Relaxed crystal structures

V2Al5Ge5 (Cmcm), relaxed in r2SCAN:
{"group": "Cmcm", "cell": {"a": 5.374, "b": 12.844, "c": 11.378}, "sites": [["V", "8g", 0.2457, 0.1087, 0.25], ["Al", "4c", 0, 0.2884, 0.25], ["Al", "8f", 0, 0.0431, 0.6279], ["Al", "8f", 0, 0.3343, 0.5475], ["Ge", "4c", 0, 0.7782, 0.25], ["Ge", "8f", 0, 0.1566, 0.0569], ["Ge", "8f", 0, 0.4661, 0.1335]]}

Tm2V3Ge4 (P21/c), relaxed in r2SCAN:
{"group": "P2_1/c", "cell": {"a": 6.933, "b": 6.948, "c": 6.791, "beta": 109.68}, "sites": [["Tm", "4e", 0.3115, 0.1727, 0.4427], ["V", "2a", 0, 0, 0], ["V", "4e", 0.2446, 0.6675, 0.2512], ["Ge", "4e", -0.0014, 0.1345, 0.6332], ["Ge", "4e", 0.4122, 0.545, 0.6412]]}

VMo4Ge3 (I4/mcm), relaxed in r2SCAN:
{"group": "I4/mcm", "cell": {"a": 9.816, "c": 4.88}, "sites": [["V", "4b", 0, 0.5, 0.25], ["Mo", "16k", 0.0799, 0.2312, 0], ["Ge", "4a", 0, 0, 0.25], ["Ge", "8h", 0.162, 0.662, 0]]}

Tm2V3Ge4 (Pnma), relaxed in r2SCAN:
{"group": "Pnma", "cell": {"a": 6.772, "b": 13.03, "c": 6.969}, "sites": [["Tm", "8d", 0.9951, 0.0954, 0.1734], ["V", "8d", 0.6611, 0.1259, 0.8305], ["V", "4c", 0.3336, 0.25, -0.0141], ["Ge", "4c", 0.1908, 0.25, 0.3703], ["Ge", "4c", 0.9628, 0.25, 0.8699], ["Ge", "8d", 0.1716, 0.9554, 0.4566]]}
